Relaxed structures: Fd-3m MgRh2O4(100) on Fm-3m NaBr(100)

1 cell of MgRh2O4(100) on 2 of NaBr(100), with [01-1] along [001]; the film is strained by −2.3% and −2.3% in the plane and +2.8% along its normal. The learned potential PET-MAD placed the film on the substrate, for up to three pairs of terminations. DFT then relaxed up to 6 Å on each side of the interface, with the rest of the substrate held and the rest of the film rigid, and the same atoms of each slab alone.

The interface (14 Br, 11 Mg, 14 Na, 44 O and 22 Rh atoms), relaxed in r2SCAN+rVV10:
105
Lattice="4.165 4.165 0 -4.165 4.165 0 0 0 57.6" pbc="T T F"
Br -2.081 6.242 6.742
Br 2.084 6.242 6.742
Na -4.162 4.162 6.872
Na 0.003 4.162 6.872
Na -2.074 2.085 9.733
Na -2.074 6.25 9.733
Br 0 4.162 9.771
Br 0 8.327 9.771
Na 0 0 12.703
Br -2.083 2.083 12.703
Br 2.083 2.083 12.703
Na 0 4.165 12.703
Br 0 0 15.648
Na -2.082 2.082 15.648
Na 2.083 2.083 15.648
Br 0 4.165 15.648
Na 0 0 18.593
Br -2.082 2.082 18.593
Br 2.083 2.083 18.593
Na 0 4.165 18.593
Na 2.082 6.21 21.418
Br -4.136 4.17 21.528
Br -0.024 4.155 21.586
Na 2.094 2.111 21.654
Br 2.018 6.268 24.278
Na -4.063 4.212 24.449
Br 2.156 2.22 24.726
Na -0.112 4.139 24.676
O -0.159 0.947 26.433
Rh 2.17 5.36 26.586
O 0.377 4.848 26.776
Mg 1.12 1.643 27.639
O 2.189 4.893 28.582
Rh -1.948 2.721 28.706
Rh 0.153 4.859 28.676
O 0.232 6.829 28.72
O 0.123 2.815 28.843
O -1.871 4.791 28.808
Mg 3.303 3.802 29.806
O -1.888 2.893 30.743
O 0.082 4.842 30.75
Rh 0.137 2.817 30.884
Rh -1.946 4.902 30.876
O 0.184 0.786 31.029
O 2.157 2.767 31.032
Mg 1.165 5.949 31.965
O 0.178 2.78 32.935
O -1.999 4.962 32.937
Rh 0.13 0.746 33.072
Rh 2.213 2.829 33.071
O 2.258 4.863 33.209
O 0.084 7.045 33.208
Mg -0.91 3.869 34.166
O 0.077 0.701 35.126
O 2.261 2.878 35.126
Rh 2.211 4.913 35.262
Rh 0.129 6.996 35.261
O -2.004 2.784 35.399
O 0.178 4.96 35.398
Mg 1.171 1.788 36.357
O 2.166 4.962 37.317
O 0.178 6.945 37.316
Rh -1.952 2.829 37.451
Rh 0.13 4.911 37.452
O 0.084 2.88 37.588
O -1.907 4.863 37.589
Mg 3.254 3.869 38.547
O -1.904 2.878 39.506
O 0.077 4.866 39.506
Rh 0.129 2.831 39.642
Rh -1.954 4.913 39.642
O 0.178 0.796 39.779
O 2.161 2.784 39.779
Mg 1.171 5.952 40.737
O 0.178 2.78 41.696
O -1.999 4.962 41.697
Rh 0.13 0.746 41.833
Rh 2.213 2.829 41.831
O 2.258 4.863 41.969
O 0.084 7.045 41.969
Mg -0.91 3.869 42.927
O 0.077 0.701 43.886
O 2.261 2.878 43.887
Rh 2.211 4.913 44.023
Rh 0.129 6.996 44.022
O -2.004 2.784 44.16
O 0.178 4.96 44.159
Mg 1.162 1.795 45.123
O 2.153 4.969 46.068
O 0.171 6.95 46.063
Rh -1.959 2.829 46.204
Rh 0.124 4.914 46.225
O 0.072 2.896 46.322
O -1.887 4.851 46.33
Mg 3.161 3.787 47.273
O -1.973 2.857 48.238
O 0 4.84 48.324
O 0.128 0.762 48.442
O 2.062 2.724 48.422
Rh 0.077 2.794 48.426
Rh -2.054 4.908 48.393
Mg 1.101 5.987 49.472
O -0.017 2.373 50.307
Rh 0.334 0.557 50.426
O 0.556 7.139 50.883

The strained slab of Fd-3m MgRh2O4(100) alone (11 Mg, 44 O and 22 Rh atoms), relaxed in r2SCAN+rVV10:
77
Lattice="4.165 4.165 0 -4.165 4.165 0 0 0 38.4" pbc="T T F"
O -0.076 1.164 6.898
Rh 2.315 5.08 7.276
O 0.476 4.775 7.446
Mg 1.116 1.647 8.295
Rh 0.176 4.847 9.317
O 2.229 4.878 9.254
Rh -1.929 2.703 9.362
O -1.855 4.782 9.45
O 0.254 6.811 9.369
O 0.139 2.804 9.515
Mg 3.326 3.764 10.485
O -1.885 2.883 11.39
O 0.074 4.837 11.421
Rh 0.139 2.811 11.548
Rh -1.945 4.892 11.531
O 0.181 0.776 11.688
O 2.156 2.754 11.694
Mg 1.17 5.935 12.628
O 0.18 2.769 13.596
O -1.996 4.95 13.597
Rh 0.133 0.735 13.733
Rh 2.216 2.817 13.731
O 2.261 4.851 13.869
O 0.087 7.033 13.869
Mg -0.908 3.857 14.827
O 0.08 0.689 15.786
O 2.264 2.867 15.787
Rh 2.213 4.902 15.922
Rh 0.132 6.984 15.922
O -2.001 2.773 16.059
O 0.181 4.949 16.059
Mg 1.174 1.776 17.018
O 2.169 4.95 17.977
O 0.18 6.934 17.976
Rh -1.949 2.817 18.112
Rh 0.133 4.9 18.113
O 0.087 2.868 18.249
O -1.904 4.851 18.249
Mg 3.257 3.857 19.207
O -1.901 2.867 20.167
O 0.08 4.854 20.167
Rh 0.132 2.819 20.302
Rh -1.952 4.902 20.303
O 0.181 0.784 20.439
O 2.164 2.773 20.44
Mg 1.174 5.941 21.398
O 0.18 2.769 22.356
O -1.996 4.95 22.358
Rh 0.133 0.735 22.493
Rh 2.216 2.817 22.492
O 2.261 4.851 22.63
O 0.087 7.033 22.629
Mg -0.908 3.857 23.587
O 0.08 0.689 24.547
O 2.264 2.867 24.547
Rh 2.213 4.902 24.683
Rh 0.132 6.984 24.683
O -2.001 2.773 24.82
O 0.181 4.949 24.82
Mg 1.165 1.783 25.784
O 2.156 4.958 26.729
O 0.174 6.938 26.723
Rh -1.956 2.817 26.865
Rh 0.127 4.903 26.886
O 0.075 2.884 26.983
O -1.885 4.839 26.99
Mg 3.164 3.776 27.934
O -1.97 2.845 28.899
O 0.003 4.829 28.985
O 0.13 0.751 29.102
O 2.065 2.712 29.082
Rh 0.08 2.782 29.086
Rh -2.051 4.897 29.054
Mg 1.103 5.975 30.133
O -0.014 2.362 30.968
Rh 0.337 0.545 31.087
O 0.558 7.128 31.544

The interface (14 Br, 11 Mg, 14 Na, 44 O and 22 Rh atoms), relaxed in r2SCAN+rVV10:
105
Lattice="4.165 4.165 0 -4.165 4.165 0 0 0 57.6" pbc="T T F"
Br -2.081 6.242 6.756
Br 2.084 6.242 6.756
Na -4.162 4.162 6.885
Na 0.003 4.162 6.885
Na -2.074 2.085 9.747
Na -2.074 6.25 9.747
Br 0 4.162 9.784
Br 0 8.327 9.784
Na 0 0 12.717
Br -2.083 2.083 12.717
Br 2.083 2.083 12.717
Na 0 4.165 12.717
Br 0 0 15.662
Na -2.082 2.082 15.662
Na 2.083 2.083 15.662
Br 0 4.165 15.662
Na 0 0 18.607
Br -2.082 2.082 18.607
Br 2.083 2.083 18.607
Na 0 4.165 18.607
Na 2.082 6.236 21.438
Br 0.037 0.049 21.558
Br 0.004 4.145 21.586
Na -2.02 6.283 21.67
Br 1.884 6.33 24.285
Na 0.098 0.209 24.534
Na -0.08 3.994 24.668
Br -1.843 6.374 24.729
O -0.197 1.462 26.339
O 0.67 4.445 26.73
Rh 2.152 5.668 26.67
Mg 1.136 2.336 27.444
Rh -2.017 3.126 28.648
Rh 0.15 5.185 28.584
O 2.169 5.287 28.645
O 0.183 7.176 28.592
O -1.922 5.225 28.664
O 0.029 3.185 28.851
Mg 3.341 4.176 29.76
O -0.002 5.314 30.634
O -1.955 3.347 30.679
Rh 0.071 3.263 30.84
Rh -2.01 5.356 30.781
O 0.128 1.235 30.976
O 2.1 3.214 30.966
Mg 1.116 6.371 31.898
O 0.134 3.22 32.873
O -2.042 5.402 32.874
Rh 0.087 1.186 33.01
Rh 2.17 3.269 33.009
O 2.215 5.303 33.146
O 0.041 7.484 33.146
Mg -0.954 4.309 34.104
O 0.034 1.141 35.064
O 2.217 3.318 35.064
Rh 2.167 5.353 35.2
Rh 0.086 7.436 35.199
O -2.047 3.224 35.337
O 0.134 5.4 35.336
Mg 1.128 2.227 36.295
O 2.123 5.402 37.255
O 0.134 7.385 37.253
Rh -1.995 3.269 37.389
Rh 0.087 5.351 37.39
O 0.041 3.319 37.526
O -1.95 5.303 37.527
Mg 3.211 4.309 38.484
O -1.948 3.318 39.444
O 0.034 5.305 39.444
Rh 0.086 3.271 39.58
Rh -1.998 5.353 39.58
O 0.134 1.236 39.717
O 2.118 3.224 39.717
Mg 1.128 6.392 40.675
O 0.134 3.22 41.634
O -2.042 5.402 41.635
Rh 0.087 1.186 41.771
Rh 2.17 3.269 41.769
O 2.215 5.303 41.907
O 0.041 7.484 41.907
Mg -0.954 4.309 42.865
O 0.034 1.141 43.824
O 2.217 3.318 43.824
Rh 2.167 5.353 43.96
Rh 0.086 7.436 43.96
O -2.047 3.224 44.097
O 0.134 5.4 44.097
Mg 1.135 2.205 45.066
O 2.13 5.403 45.994
O 0.15 7.387 46.011
Rh -1.975 3.269 46.125
Rh 0.106 5.362 46.194
O 0.058 3.353 46.274
O -1.9 5.322 46.301
Mg 3.037 4.157 47.214
O -1.946 3.192 48.114
O 0.095 1.173 48.225
Rh 0.084 3.152 48.329
O 0.005 5.238 48.331
Rh -2.083 5.2 48.379
O 2.064 3.04 48.465
Mg 1.052 6.658 49.531
Rh -0.415 1.212 50.127
O -2.833 4.533 50.157
O 2.176 5.779 50.862

The strained slab of Fd-3m MgRh2O4(100) alone (11 Mg, 44 O and 22 Rh atoms), relaxed in r2SCAN+rVV10:
77
Lattice="4.165 4.165 0 -4.165 4.165 0 0 0 38.4" pbc="T T F"
O 1.796 3.468 6.902
Rh 2.075 5.235 7.287
O -1.807 2.917 7.442
Mg 1.259 2.272 8.277
Rh -1.907 3.233 9.311
O 2.227 5.348 9.265
O -1.846 5.266 9.439
Rh 0.236 5.34 9.355
O 0.297 7.32 9.359
O 0.135 3.271 9.511
Mg 3.342 4.241 10.48
O -1.9 3.339 11.415
O 0.056 5.295 11.379
Rh 0.127 3.271 11.541
Rh -1.954 5.356 11.523
O 0.185 1.252 11.688
O 2.161 3.229 11.682
Mg 1.168 6.404 12.621
O 0.167 3.227 13.589
O -2.009 5.409 13.59
Rh 0.12 1.193 13.726
Rh 2.203 3.276 13.725
O 2.248 5.309 13.862
O 0.074 7.491 13.862
Mg -0.921 4.316 14.82
O 0.067 1.147 15.78
O 2.251 3.325 15.78
Rh 2.2 5.36 15.916
Rh 0.119 7.443 15.915
O -2.014 3.231 16.053
O 0.168 5.407 16.052
Mg 1.161 2.234 17.011
O 2.156 5.409 17.971
O 0.167 7.392 17.969
Rh -1.962 3.276 18.105
Rh 0.12 5.358 18.106
O 0.074 3.326 18.242
O -1.917 5.309 18.242
Mg 3.244 4.316 19.2
O -1.914 3.325 20.16
O 0.067 5.312 20.16
Rh 0.119 3.278 20.295
Rh -1.965 5.36 20.296
O 0.168 1.242 20.432
O 2.151 3.231 20.433
Mg 1.161 6.399 21.391
O 0.167 3.227 22.35
O -2.009 5.409 22.351
Rh 0.12 1.193 22.486
Rh 2.203 3.276 22.485
O 2.248 5.309 22.623
O 0.074 7.491 22.622
Mg -0.921 4.316 23.581
O 0.067 1.147 24.54
O 2.251 3.325 24.54
Rh 2.2 5.36 24.676
Rh 0.119 7.443 24.676
O -2.014 3.231 24.813
O 0.168 5.407 24.813
Mg 1.168 2.212 25.782
O 2.163 5.41 26.71
O 0.183 7.394 26.727
Rh -1.942 3.276 26.841
Rh 0.139 5.369 26.91
O 0.091 3.36 26.99
O -1.867 5.329 27.017
Mg 3.07 4.163 27.93
O -1.913 3.199 28.83
O 0.128 1.18 28.941
Rh 0.117 3.159 29.045
O 0.038 5.245 29.047
Rh -2.049 5.207 29.095
O 2.098 3.047 29.181
Mg 1.085 6.665 30.246
Rh -0.382 1.219 30.843
O -2.799 4.54 30.873
O 2.209 5.786 31.578
